Relaxed structures from a DFT study of the reaction O-SiMe3* + [AlMe2(OiPr)]2 → O-Al2Me3(OiPr)2* + SiMe4 (inhibitor's displacement; following O-H* + SiMe3(NMe2) → O-SiMe3* + HNMe2; the grafted Si is bonded to one O of the surface) on α-cristobalite SiO2(101) with 4.9 single silanols per nm²

They can include metastable forms and reference structures, such as a clean host or a free molecule. Learned potentials proposed many of the starting structures, and made any amorphous part.

A molecule (Al2C10H26O2), relaxed in r2SCAN+rVV10:
40
Al2C10H26O2
Al -1.24 -0.544 0.374
C -2.851 -0.043 -0.62
H -3.267 -0.899 -1.162
H -3.656 0.327 0.022
H -2.652 0.733 -1.366
C -1.328 -1.791 1.88
H -1.785 -2.75 1.621
H -1.928 -1.383 2.701
H -0.338 -2.009 2.294
C 0.639 2.966 1.725
C -0.589 2.213 1.252
C -1.595 2.006 2.366
O -0.185 0.931 0.738
H 1.134 2.413 2.525
H 1.35 3.114 0.91
H 0.357 3.949 2.104
H -1.062 2.764 0.429
H -1.144 1.434 3.179
H -2.476 1.469 2.008
H -1.928 2.967 2.759
Al 1.241 0.545 -0.376
C 2.853 0.048 0.616
H 3.294 0.914 1.121
H 3.643 -0.363 -0.021
H 2.649 -0.696 1.392
C 1.323 1.793 -1.881
H 1.787 2.751 -1.624
H 1.913 1.385 -2.708
H 0.331 2.018 -2.286
C -0.635 -2.973 -1.714
C 0.593 -2.214 -1.25
C 1.592 -2.007 -2.371
O 0.187 -0.931 -0.739
H -1.134 -2.426 -2.517
H -1.343 -3.117 -0.896
H -0.351 -3.958 -2.088
H 1.072 -2.759 -0.428
H 1.133 -1.443 -3.186
H 2.471 -1.463 -2.021
H 1.928 -2.969 -2.761

A slab (Al2C13H50O66Si33), relaxed in r2SCAN+rVV10 with the first 40 atoms held:
164
Lattice="12.8567 0 0 -2.0524 12.6918 0 0 0 27.5" pbc="T T F"
H 7.08 2.814 6
H 3.353 5.987 6
H -0.375 9.16 6
H 8.755 12.333 6
H 1.73 0.184 6.474
H 10.859 3.357 6.474
H 7.132 6.53 6.474
H 3.405 9.703 6.474
O 5.86 1.102 7.332
O 2.133 4.275 7.332
O 11.262 7.448 7.332
O 7.535 10.621 7.332
Si 6.589 2.542 7.355
Si 2.862 5.715 7.355
Si -0.866 8.888 7.355
Si 8.264 12.061 7.355
Si 2.254 0.294 7.843
O 9.266 0.518 7.774
Si 11.383 3.467 7.843
O 5.539 3.691 7.774
Si 7.656 6.64 7.843
O 1.812 6.864 7.774
Si 3.929 9.813 7.843
O 10.942 10.037 7.774
O 0 2.816 7.898
O 9.129 5.989 7.898
O 5.402 9.162 7.898
O 1.675 12.335 7.898
Si 5.232 0.017 8.345
O 2.383 1.84 8.29
Si 1.505 3.19 8.345
O 11.512 5.013 8.29
Si 10.634 6.363 8.345
O 7.785 8.186 8.29
Si 6.907 9.536 8.345
O 4.058 11.358 8.29
O 7.806 2.577 8.414
O 4.078 5.75 8.414
O 0.351 8.923 8.414
O 9.48 12.096 8.414
Si 9.104 1.721 8.845
Si 10.774 11.237 8.847
O 10.411 2.671 8.867
Si 5.381 4.893 8.855
O 6.681 5.85 8.863
Si 1.65 8.065 8.854
O 2.953 9.019 8.865
O -0.775 12.188 8.867
O 5.241 0.616 9.849
O 1.53 3.815 9.832
O 10.673 7.019 9.816
O 6.955 10.18 9.819
O 8.882 1.154 10.338
O 10.517 10.657 10.33
O 5.225 4.329 10.363
O 1.46 7.49 10.355
O 9.318 5.265 11.203
O 5.515 8.488 11.209
Si 4.646 0.379 11.334
O 0.216 2.083 11.3
Si 0.937 3.534 11.303
Si 10.037 6.716 11.259
Si 6.301 9.904 11.261
O 1.787 11.667 11.349
O 8.968 7.862 11.635
O 5.281 11.101 11.611
O 3.65 1.599 11.7
O -0.124 4.697 11.674
Si 9.438 1.318 11.845
Si 11.065 10.782 11.844
Si 5.743 4.54 11.886
Si 1.963 7.668 11.885
O -0.317 10.14 11.926
O 10.911 0.67 11.961
O 7.219 3.927 12.115
O 3.446 7.065 12.082
Si 12.436 1.03 12.35
O 9.583 2.867 12.285
O 5.848 6.104 12.275
O 2.055 9.22 12.32
O -1.66 12.326 12.31
O 5.842 0.38 12.423
O 2.124 3.598 12.394
Si 8.774 4.263 12.36
O 11.214 6.751 12.367
Si 4.982 7.464 12.351
O 7.466 9.898 12.381
Si 1.174 10.579 12.379
O 8.426 0.54 12.832
Si 3.452 2.766 12.81
Si -0.345 5.873 12.765
O 0.946 6.843 12.84
Si 8.761 9.012 12.761
O 10.061 9.971 12.819
Si 5.114 12.213 12.779
O 4.722 3.76 12.86
O -0.258 1.743 13.805
O 9.008 4.974 13.811
O 5.14 8.18 13.809
O 1.191 11.201 13.859
H 9.923 4.979 14.131
O -0.746 5.239 14.212
H 6.033 8.196 14.178
O 8.412 8.318 14.192
H 4.803 10.559 14.244
O 5.009 11.501 14.229
H 8.368 12.28 14.249
O 3.295 2.173 14.308
H 8.732 7.419 14.329
H 12.082 1.391 14.54
H 2.577 1.553 14.462
H -0.299 4.44 14.51
H -0.196 8.545 14.765
H 7.604 1.689 14.961
H -1.403 9.815 14.984
H 9.682 11.864 15.345
C 8.61 12.101 15.299
H 2.799 9.108 15.435
C -0.469 9.408 15.379
Si 0.896 10.674 15.41
H 10.772 3.125 15.498
H 8.085 11.177 15.569
H 5.22 1.729 15.659
H 6.7 3.85 15.771
H -0.54 12.614 15.934
H 5.961 0.162 16.018
C 7.338 1.816 16.016
C 2.461 9.928 16.076
H 3.264 10.665 16.133
H 8.398 3.693 16.221
C 5.97 1.222 16.269
H 3.203 0.257 16.366
C 11.031 2.585 16.416
C 7.402 3.284 16.387
H -0.667 9.038 16.389
C 0.37 12.184 16.367
Al 10.119 0.841 16.531
H 12.125 2.534 16.462
O 8.321 1.068 16.777
H 2.317 9.523 17.08
H 5.69 1.349 17.32
H 10.716 3.221 17.25
H 7.133 3.421 17.437
H 0.15 11.936 17.408
H 5.473 10.709 17.607
H 9.504 10.712 17.686
H 12.677 0.273 18.071
O 9.992 0.194 18.246
Al 8.16 0.357 18.474
C 5.243 11.294 18.504
H 8.08 10.27 18.641
H 4.153 11.375 18.561
C 9.047 10.773 18.677
C 12.246 0.292 19.077
C 8.885 12.22 19.101
H 12.097 1.332 19.369
H 9.687 10.243 19.385
H 5.55 10.693 19.367
H 8.325 2.609 19.724
C 7.741 1.692 19.843
H 6.685 1.983 19.839
H -1.941 12.529 19.757
H 8.466 12.258 20.114
H 7.944 1.315 20.851

A slab (Al2C13H50O66Si33), relaxed in r2SCAN+rVV10 with the first 40 atoms held:
164
Lattice="12.8567 0 0 -2.0524 12.6918 0 0 0 27.5" pbc="T T F"
H 7.08 2.814 6
H 3.353 5.987 6
H -0.375 9.16 6
H 8.755 12.333 6
H 1.73 0.184 6.474
H 10.859 3.357 6.474
H 7.132 6.53 6.474
H 3.405 9.703 6.474
O 5.86 1.102 7.332
O 2.133 4.275 7.332
O 11.262 7.448 7.332
O 7.535 10.621 7.332
Si 6.589 2.542 7.355
Si 2.862 5.715 7.355
Si -0.866 8.888 7.355
Si 8.264 12.061 7.355
Si 2.254 0.294 7.843
O 9.266 0.518 7.774
Si 11.383 3.467 7.843
O 5.539 3.691 7.774
Si 7.656 6.64 7.843
O 1.812 6.864 7.774
Si 3.929 9.813 7.843
O 10.942 10.037 7.774
O 0 2.816 7.898
O 9.129 5.989 7.898
O 5.402 9.162 7.898
O 1.675 12.335 7.898
Si 5.232 0.017 8.345
O 2.383 1.84 8.29
Si 1.505 3.19 8.345
O 11.512 5.013 8.29
Si 10.634 6.363 8.345
O 7.785 8.186 8.29
Si 6.907 9.536 8.345
O 4.058 11.358 8.29
O 7.806 2.577 8.414
O 4.078 5.75 8.414
O 0.351 8.923 8.414
O 9.48 12.096 8.414
Si 9.109 1.723 8.849
Si 5.374 4.891 8.847
Si 1.653 8.066 8.85
Si 10.775 11.236 8.848
O 10.409 2.679 8.864
O 6.68 5.842 8.865
O 2.952 9.026 8.862
O -0.775 12.188 8.866
O 5.274 0.633 9.838
O 1.504 3.814 9.837
O 10.692 6.995 9.826
O 6.92 10.172 9.829
O 5.142 4.295 10.329
O 1.493 7.481 10.344
O 10.526 10.647 10.329
O 8.945 1.17 10.357
O 9.212 5.342 11.216
Si 4.611 0.4 11.287
O 0.135 2.152 11.34
Si 0.891 3.586 11.311
Si 10.03 6.742 11.269
O 5.496 8.519 11.282
Si 6.284 9.932 11.291
O 1.726 11.708 11.267
O 3.62 1.631 11.613
O 9.006 7.947 11.589
O -0.127 4.783 11.681
O 5.294 11.154 11.654
Si 5.686 4.5 11.837
Si 11.067 10.813 11.843
Si 9.435 1.377 11.884
Si 1.983 7.715 11.87
O 7.154 3.843 11.978
O -0.322 10.157 11.96
O 10.892 0.738 12.141
O 3.443 7.081 12.132
O 5.835 6.064 12.194
O 2.096 9.285 12.228
O -1.646 12.372 12.239
O 9.549 2.94 12.303
Si 8.666 4.292 12.314
Si 1.185 10.614 12.331
O 5.75 0.384 12.438
Si 12.449 1.065 12.416
O 2.087 3.62 12.401
O 11.167 6.728 12.416
Si 4.995 7.435 12.385
O 7.466 9.93 12.397
O 8.362 0.63 12.827
Si 3.398 2.753 12.759
O 4.678 3.738 12.848
Si -0.322 5.942 12.807
O 0.913 6.98 12.824
Si 8.775 9.051 12.752
O 10.053 10.039 12.84
Si 5.064 12.286 12.791
O 8.791 5.055 13.754
O 1.265 11.261 13.805
O -0.228 1.63 13.93
O 5.219 8.016 13.883
H 0.669 1.872 14.193
O 3.084 2.034 14.189
H 8.76 7.37 14.214
H 6.135 8.072 14.186
O 8.451 8.283 14.153
H 3.456 1.154 14.319
O -0.391 5.357 14.307
O 4.859 11.656 14.271
H 9.057 4.52 14.51
H 11.808 4.697 14.551
H 7.8 12.071 14.559
H 7.507 2.33 14.687
H 5.648 11.266 14.665
H -0.879 9.269 14.875
H 10.342 3 15.031
H 2.031 8.408 15.1
H 7.327 10.495 15.227
H 5.892 2.715 15.298
H 3.313 9.599 15.327
Si 1.095 10.682 15.361
H -1.382 10.884 15.373
C 7.85 11.433 15.447
H 8.901 11.128 15.533
C 6.935 2.568 15.586
C 2.31 9.311 15.649
C -0.658 10.087 15.567
C 10.56 3.426 16.017
H 7.297 3.513 16.006
H 11.651 3.453 16.106
H 10.22 4.468 16.077
H 6.69 0.526 16.156
H 2.426 12.566 16.23
H 2.748 0.246 16.341
C 1.442 12.147 16.46
C 7.059 1.453 16.605
H -0.829 9.714 16.58
H 12.451 0.499 16.702
H 2.353 9.047 16.709
O 8.459 1.228 16.893
Al 7.28 12.31 17.11
Al 9.784 2.357 17.479
H 1.453 11.859 17.515
C 12.089 0.491 17.738
O 10.67 0.755 17.695
H 5.242 1.86 17.679
H 9.778 11.028 17.774
C 6.307 1.739 17.889
H -0.244 2.567 18.09
H 5.407 10.948 18.21
H 6.671 2.658 18.352
H -1.524 11.593 18.381
C 10.265 11.816 18.353
C -0.079 1.583 18.531
C 6.419 11.249 18.505
H 6.429 0.92 18.598
H 0.998 1.407 18.553
H 6.96 10.322 18.717
H 8.685 4.095 19.034
C 9.39 3.267 19.16
H 9.876 11.794 19.373
H 6.324 11.791 19.451
H 12.406 1.595 19.558
H 10.293 3.703 19.599
H 8.963 2.596 19.911

A slab (Al2C13H50O66Si33), relaxed in r2SCAN+rVV10 with the first 40 atoms held:
164
Lattice="12.8567 0 0 -2.0524 12.6918 0 0 0 27.5" pbc="T T F"
H 7.08 2.814 6
H 3.353 5.987 6
H -0.375 9.16 6
H 8.755 12.333 6
H 1.73 0.184 6.474
H 10.859 3.357 6.474
H 7.132 6.53 6.474
H 3.405 9.703 6.474
O 5.86 1.102 7.332
O 2.133 4.275 7.332
O 11.262 7.448 7.332
O 7.535 10.621 7.332
Si 6.589 2.542 7.355
Si 2.862 5.715 7.355
Si -0.866 8.888 7.355
Si 8.264 12.061 7.355
Si 2.254 0.294 7.843
O 9.266 0.518 7.774
Si 11.383 3.467 7.843
O 5.539 3.691 7.774
Si 7.656 6.64 7.843
O 1.812 6.864 7.774
Si 3.929 9.813 7.843
O 10.942 10.037 7.774
O 0 2.816 7.898
O 9.129 5.989 7.898
O 5.402 9.162 7.898
O 1.675 12.335 7.898
Si 5.232 0.017 8.345
O 2.383 1.84 8.29
Si 1.505 3.19 8.345
O 11.512 5.013 8.29
Si 10.634 6.363 8.345
O 7.785 8.186 8.29
Si 6.907 9.536 8.345
O 4.058 11.358 8.29
O 7.806 2.577 8.414
O 4.078 5.75 8.414
O 0.351 8.923 8.414
O 9.48 12.096 8.414
Si 5.374 4.893 8.85
Si 9.106 1.721 8.852
O 10.409 2.674 8.865
O 6.681 5.843 8.865
Si 1.651 8.065 8.851
O 2.953 9.022 8.864
Si 10.776 11.238 8.851
O -0.774 12.189 8.866
O 5.26 0.632 9.839
O 1.529 3.831 9.824
O 10.681 6.983 9.833
O 6.943 10.175 9.824
O 5.145 4.328 10.345
O 1.468 7.483 10.345
O 10.542 10.671 10.345
O 8.916 1.163 10.357
O 0.148 2.114 11.238
O 9.226 5.316 11.245
O 5.518 8.478 11.225
Si 4.624 0.384 11.3
Si 0.891 3.555 11.275
Si 10.037 6.717 11.284
Si 6.291 9.901 11.268
O 1.758 11.678 11.28
O -0.151 4.732 11.642
O 9.013 7.92 11.618
O 5.266 11.097 11.621
O 3.626 1.602 11.654
Si 9.413 1.353 11.886
Si 5.678 4.509 11.862
Si 1.958 7.686 11.875
Si 11.066 10.829 11.867
O 7.146 3.858 12
O -0.322 10.181 12.006
O 10.892 0.741 12.09
O 3.435 7.074 12.099
O 9.52 2.907 12.319
O 5.818 6.068 12.269
O 2.07 9.248 12.266
O -1.658 12.384 12.295
O 5.793 0.374 12.421
Si 12.441 1.087 12.363
O 2.063 3.587 12.386
Si 8.663 4.278 12.354
O 11.191 6.714 12.415
Si 4.979 7.445 12.359
O 7.458 9.907 12.39
Si 1.198 10.607 12.359
O 8.38 0.555 12.839
Si 3.383 2.745 12.775
O 4.659 3.735 12.85
Si -0.328 5.872 12.787
O 0.916 6.905 12.827
Si 8.773 9.04 12.759
O 10.041 10.042 12.844
Si 5.077 12.222 12.774
O -0.254 1.784 13.829
O 8.796 5.02 13.795
O 5.167 8.15 13.821
O 1.333 11.258 13.821
H 0.629 1.794 14.222
O 3.022 2.085 14.217
H 6.069 8.149 14.168
O 8.437 8.317 14.18
H 4.741 10.569 14.217
O 4.944 11.512 14.227
H -0.635 4.252 14.292
O -0.465 5.199 14.252
H 8.752 7.41 14.286
H 9.135 4.488 14.533
H 7.875 11.422 14.478
H 3.584 1.381 14.553
H 10.817 0.188 14.898
H 10.252 2.757 14.889
H 1.689 8.436 15.153
H -1.076 9.696 15.158
H -1.266 11.443 15.281
C 8.36 11.949 15.301
Si 1.115 10.832 15.415
H 3.127 9.37 15.562
C -0.711 10.587 15.675
H 9.185 11.339 15.674
C 2.058 9.266 15.762
C 10.098 3.087 15.921
H 8.558 0.082 15.99
H 10.495 4.104 16.022
H 9.022 3.11 16.128
H 2.76 12.554 16.067
H 6.399 10.298 16.269
H 3.154 0.426 16.409
C 7.353 12.213 16.397
C 1.77 12.252 16.424
H 0.322 0.723 16.477
H 0.629 2.446 16.66
H -0.962 10.489 16.734
H 1.946 8.976 16.81
C 6.856 10.93 17.031
C 0.089 1.598 17.092
Al 11.008 1.877 17.183
O 10.021 0.344 17.42
H 7.689 10.385 17.481
H 1.881 11.966 17.473
H 6.104 11.127 17.798
H 0.531 1.407 18.076
H 7.19 1.716 18.213
H -0.554 4.056 18.526
H 10.729 4.849 18.745
O 10.421 2.194 18.903
H 6.828 0.203 19.031
Al 9.372 0.681 19.118
C 7.459 1.096 19.076
C 11.527 4.304 19.254
C 10.973 3.057 19.913
H 7.142 1.647 19.967
H 11.973 4.962 20.001
H 11.788 2.51 20.404
H 9.064 3.894 20.445
H 7.648 11.175 20.401
H 9.159 12.068 20.365
C 8.076 12.18 20.473
C 9.895 3.378 20.929
H 9.513 2.47 21.401
H 7.888 12.515 21.498
H 10.294 4.02 21.716

A slab (Al2C13H50O66Si33), relaxed in r2SCAN+rVV10 with the first 40 atoms held:
164
Lattice="12.8567 0 0 -2.0524 12.6918 0 0 0 27.5" pbc="T T F"
H 7.08 2.814 6
H 3.353 5.987 6
H -0.375 9.16 6
H 8.755 12.333 6
H 1.73 0.184 6.474
H 10.859 3.357 6.474
H 7.132 6.53 6.474
H 3.405 9.703 6.474
O 5.86 1.102 7.332
O 2.133 4.275 7.332
O 11.262 7.448 7.332
O 7.535 10.621 7.332
Si 6.589 2.542 7.355
Si 2.862 5.715 7.355
Si -0.866 8.888 7.355
Si 8.264 12.061 7.355
Si 2.254 0.294 7.843
O 9.266 0.518 7.774
Si 11.383 3.467 7.843
O 5.539 3.691 7.774
Si 7.656 6.64 7.843
O 1.812 6.864 7.774
Si 3.929 9.813 7.843
O 10.942 10.037 7.774
O 0 2.816 7.898
O 9.129 5.989 7.898
O 5.402 9.162 7.898
O 1.675 12.335 7.898
Si 5.232 0.017 8.345
O 2.383 1.84 8.29
Si 1.505 3.19 8.345
O 11.512 5.013 8.29
Si 10.634 6.363 8.345
O 7.785 8.186 8.29
Si 6.907 9.536 8.345
O 4.058 11.358 8.29
O 7.806 2.577 8.414
O 4.078 5.75 8.414
O 0.351 8.923 8.414
O 9.48 12.096 8.414
Si 5.375 4.894 8.848
Si 10.774 11.238 8.846
Si 9.107 1.721 8.855
O 10.41 2.675 8.864
O 6.681 5.844 8.865
Si 1.65 8.066 8.851
O 2.953 9.021 8.864
O -0.773 12.186 8.867
O 1.534 3.821 9.829
O 10.689 7.001 9.824
O 6.956 10.174 9.823
O 5.246 0.607 9.852
O 5.147 4.329 10.343
O 1.465 7.486 10.346
O 10.513 10.665 10.332
O 8.933 1.169 10.366
O 0.172 2.086 11.248
O 9.249 5.303 11.195
O 5.509 8.489 11.215
Si 4.635 0.377 11.33
Si 0.906 3.532 11.283
Si 10.045 6.712 11.27
Si 6.298 9.902 11.264
O 1.761 11.675 11.354
O 9.003 7.895 11.619
O 5.286 11.11 11.606
O 3.655 1.609 11.685
O -0.148 4.697 11.654
Si 11.06 10.805 11.843
Si 9.429 1.362 11.897
Si 5.692 4.522 11.853
Si 1.955 7.672 11.877
O -0.332 10.143 11.935
O 7.159 3.87 11.986
O 10.907 0.753 12.119
O 3.437 7.067 12.088
O 9.527 2.917 12.327
Si 8.679 4.293 12.325
O 5.834 6.083 12.252
Si 4.978 7.449 12.346
O 2.054 9.228 12.3
O -1.655 12.352 12.294
O 5.818 0.365 12.434
Si 12.465 1.067 12.379
O 2.073 3.565 12.399
O 11.201 6.707 12.396
O 7.456 9.89 12.394
Si 1.162 10.578 12.382
O 8.4 0.557 12.849
Si 3.413 2.757 12.802
Si -0.334 5.849 12.784
O 0.925 6.866 12.821
Si 8.771 9.021 12.754
O 10.042 10.019 12.827
Si 5.105 12.216 12.778
O 4.68 3.761 12.855
O 8.818 5.084 13.741
O -0.185 1.749 13.849
O 5.152 8.15 13.812
O 1.183 11.174 13.874
H 0.722 1.774 14.183
H 6.053 8.166 14.162
O 8.454 8.308 14.185
H 4.745 10.532 14.186
O 5 11.463 14.215
O 3.085 2.131 14.262
H -0.547 4.233 14.31
O -0.518 5.193 14.252
H 8.755 7.393 14.271
H 9.137 4.558 14.491
H 8.195 12.43 14.494
H -0.223 8.493 14.572
H 3.807 1.702 14.742
H -1.446 9.705 14.956
H 6.293 1.719 15.137
H 10.337 2.674 15.13
H 9.148 11.064 15.098
C -0.491 9.284 15.277
H 5.243 0.323 15.401
H 2.749 9.004 15.381
Si 0.848 10.573 15.393
C 8.593 11.957 15.391
H 8.635 3.043 15.46
H 6.748 10.965 15.824
C 5.803 1.114 15.908
C 9.636 2.993 15.907
H -0.528 12.551 15.899
H 9.3 12.644 15.868
C 2.419 9.816 16.035
H 3.216 10.56 16.084
H 9.936 3.991 16.248
H -0.643 8.813 16.252
C 7.478 11.589 16.345
H 5.092 1.768 16.431
C 0.267 12.011 16.422
H 3.122 0.027 16.639
O 8.825 0.108 16.724
H 2.291 9.405 17.039
Al 7.068 0.348 17.219
H 8.44 9.92 17.281
Al 9.518 1.684 17.372
H -0.14 11.665 17.375
H 6.719 3.478 17.632
C 7.986 10.868 17.579
H 4.662 10.608 18.032
O 7.822 1.804 18.098
H 8.742 11.465 18.092
H 11.879 1.119 18.243
H 7.173 10.66 18.275
C 4.436 11.606 18.418
C 7.118 2.984 18.528
H 8.901 4.215 18.566
H 3.359 11.623 18.61
C 10.959 1.521 18.68
H 5.288 1.891 18.917
H 11.222 2.5 19.094
C 8.087 3.915 19.23
C 5.973 2.57 19.43
H 4.938 11.689 19.388
H 10.696 0.877 19.523
H 7.572 4.82 19.555
H 5.402 3.444 19.746
H 8.514 3.423 20.106
H 6.358 2.063 20.317

A slab (C3H24O64Si33), relaxed in r2SCAN+rVV10 with the first 40 atoms held:
124
Lattice="12.8567 0 0 -2.0524 12.6918 0 0 0 27.5" pbc="T T F"
H 7.08 2.814 6
H 3.353 5.987 6
H -0.375 9.16 6
H 8.755 12.333 6
H 1.73 0.184 6.474
H 10.859 3.357 6.474
H 7.132 6.53 6.474
H 3.405 9.703 6.474
O 5.86 1.102 7.332
O 2.133 4.275 7.332
O 11.262 7.448 7.332
O 7.535 10.621 7.332
Si 6.589 2.542 7.355
Si 2.862 5.715 7.355
Si -0.866 8.888 7.355
Si 8.264 12.061 7.355
Si 2.254 0.294 7.843
O 9.266 0.518 7.774
Si 11.383 3.467 7.843
O 5.539 3.691 7.774
Si 7.656 6.64 7.843
O 1.812 6.864 7.774
Si 3.929 9.813 7.843
O 10.942 10.037 7.774
O 0 2.816 7.898
O 9.129 5.989 7.898
O 5.402 9.162 7.898
O 1.675 12.335 7.898
Si 5.232 0.017 8.345
O 2.383 1.84 8.29
Si 1.505 3.19 8.345
O 11.512 5.013 8.29
Si 10.634 6.363 8.345
O 7.785 8.186 8.29
Si 6.907 9.536 8.345
O 4.058 11.358 8.29
O 7.806 2.577 8.414
O 4.078 5.75 8.414
O 0.351 8.923 8.414
O 9.48 12.096 8.414
Si 10.775 11.237 8.849
Si 9.108 1.719 8.854
O 10.408 2.677 8.863
Si 5.379 4.894 8.853
O 6.681 5.848 8.863
Si 1.65 8.065 8.853
O 2.953 9.02 8.864
O -0.775 12.188 8.866
O 5.253 0.628 9.84
O 1.527 3.823 9.829
O 10.668 7.011 9.819
O 6.927 10.181 9.822
O 10.525 10.657 10.333
O 8.936 1.153 10.356
O 5.194 4.333 10.358
O 1.459 7.491 10.352
O 9.215 5.33 11.211
O 5.462 8.524 11.23
Si 4.605 0.4 11.3
O 0.106 2.135 11.254
Si 0.868 3.565 11.273
Si 9.991 6.751 11.253
Si 6.258 9.936 11.264
O 1.73 11.698 11.295
O 3.612 1.635 11.625
O -0.16 4.763 11.615
O 8.96 7.944 11.587
O 5.249 11.145 11.611
Si 9.409 1.366 11.892
Si 5.676 4.552 11.89
Si 1.927 7.7 11.889
Si 11.041 10.828 11.856
O -0.35 10.176 11.998
O 10.879 0.751 12.149
O 7.147 3.94 12.134
O 3.402 7.096 12.136
O 9.527 2.933 12.269
O 5.789 6.118 12.271
O 2.03 9.261 12.284
O -1.67 12.386 12.259
O 5.762 0.404 12.43
Si 12.435 1.089 12.385
O 2.028 3.598 12.401
Si 8.695 4.309 12.365
O 11.147 6.766 12.385
Si 4.945 7.49 12.373
O 7.421 9.934 12.387
Si 1.161 10.623 12.367
Si -0.391 5.902 12.746
Si 8.732 9.059 12.743
O 8.347 0.601 12.832
Si 3.367 2.764 12.759
O 4.627 3.773 12.843
O 0.881 6.898 12.832
O 10.011 10.047 12.832
Si 5.053 12.256 12.781
O 8.921 5.024 13.816
O 5.148 8.195 13.831
O 1.264 11.281 13.827
O -0.173 1.751 13.855
H 0.743 1.735 14.166
O 3.025 2.073 14.194
H 9.822 4.973 14.166
O -0.744 5.203 14.175
H 6.054 8.197 14.17
O 8.394 8.32 14.154
H 4.854 10.58 14.236
O 4.895 11.542 14.225
H 8.691 7.408 14.255
H -0.341 4.35 14.367
H 3.593 1.355 14.489
H 1.368 8.4 15.134
H -1.243 9.948 15.152
H 2.918 9.197 15.405
Si 1.052 10.838 15.42
H -1.279 11.678 15.489
C 1.866 9.19 15.701
C -0.777 10.74 15.743
H 2.867 12.383 16.065
H 3.332 0.413 16.424
C 1.858 12.177 16.431
H 1.82 8.913 16.758
H -0.982 10.53 16.795
H 1.946 11.872 17.476

A slab (C3H24O64Si33), relaxed in r2SCAN+rVV10 with the first 40 atoms held:
124
Lattice="12.8567 0 0 -2.0524 12.6918 0 0 0 27.5" pbc="T T F"
H 7.08 2.814 6
H 3.353 5.987 6
H -0.375 9.16 6
H 8.755 12.333 6
H 1.73 0.184 6.474
H 10.859 3.357 6.474
H 7.132 6.53 6.474
H 3.405 9.703 6.474
O 5.86 1.102 7.332
O 2.133 4.275 7.332
O 11.262 7.448 7.332
O 7.535 10.621 7.332
Si 6.589 2.542 7.355
Si 2.862 5.715 7.355
Si -0.866 8.888 7.355
Si 8.264 12.061 7.355
Si 2.254 0.294 7.843
O 9.266 0.518 7.774
Si 11.383 3.467 7.843
O 5.539 3.691 7.774
Si 7.656 6.64 7.843
O 1.812 6.864 7.774
Si 3.929 9.813 7.843
O 10.942 10.037 7.774
O 0 2.816 7.898
O 9.129 5.989 7.898
O 5.402 9.162 7.898
O 1.675 12.335 7.898
Si 5.232 0.017 8.345
O 2.383 1.84 8.29
Si 1.505 3.19 8.345
O 11.512 5.013 8.29
Si 10.634 6.363 8.345
O 7.785 8.186 8.29
Si 6.907 9.536 8.345
O 4.058 11.358 8.29
O 7.806 2.577 8.414
O 4.078 5.75 8.414
O 0.351 8.923 8.414
O 9.48 12.096 8.414
Si 10.776 11.238 8.849
Si 9.108 1.721 8.854
O 10.409 2.678 8.864
Si 5.374 4.892 8.85
O 6.681 5.842 8.865
Si 1.651 8.066 8.852
O 2.953 9.021 8.864
O -0.773 12.188 8.866
O 5.262 0.62 9.843
O 1.536 3.838 9.819
O 10.678 6.982 9.834
O 6.933 10.173 9.826
O 5.142 4.322 10.343
O 10.532 10.672 10.34
O 8.939 1.169 10.363
O 1.461 7.496 10.351
O 0.158 2.11 11.226
O 5.525 8.476 11.242
Si 4.638 0.372 11.308
Si 0.894 3.553 11.265
O 9.213 5.334 11.259
Si 10.036 6.73 11.288
Si 6.29 9.905 11.277
O 1.782 11.659 11.315
O 3.625 1.585 11.645
O -0.157 4.721 11.63
O 9.025 7.941 11.623
O 5.265 11.098 11.637
Si 9.429 1.36 11.895
Si 5.67 4.499 11.862
Si 1.952 7.674 11.883
Si 11.069 10.836 11.857
O 7.139 3.849 11.999
O -0.323 10.176 11.977
O 10.91 0.762 12.122
O 3.433 7.068 12.088
O 9.52 2.918 12.328
Si 8.654 4.279 12.348
O 5.81 6.057 12.272
O 2.05 9.228 12.318
O -1.64 12.389 12.283
O 5.804 0.381 12.427
Si 12.464 1.095 12.37
O 2.067 3.59 12.377
O 11.193 6.715 12.415
Si 4.975 7.437 12.365
O 7.461 9.918 12.391
Si 1.187 10.594 12.379
O 8.39 0.565 12.836
Si 3.378 2.728 12.762
O 4.654 3.717 12.849
Si -0.34 5.852 12.781
O 0.92 6.867 12.824
Si 8.778 9.061 12.764
O 10.045 10.065 12.846
Si 5.091 12.229 12.79
O -0.17 1.796 13.828
O 8.779 5.031 13.792
O 5.137 8.123 13.835
O 1.265 11.243 13.853
H 0.746 1.819 14.142
O 3 2.041 14.191
O -0.528 5.159 14.231
H 6.035 8.169 14.187
O 8.449 8.343 14.187
H -0.469 4.198 14.266
H 8.814 7.46 14.319
H 4.714 10.624 14.293
O 4.971 11.55 14.252
H 3.417 1.2 14.403
H 8.976 4.495 14.562
H 0.001 8.506 14.686
H -1.269 9.711 14.921
C -0.321 9.339 15.316
H 2.975 9.198 15.42
Si 0.981 10.663 15.395
H -0.485 12.583 15.94
C 2.573 9.982 16.069
H 3.326 10.765 16.173
H -0.512 8.936 16.315
C 0.397 12.122 16.392
H 3.22 0.197 16.496
H 2.416 9.537 17.055
H 0.119 11.81 17.401
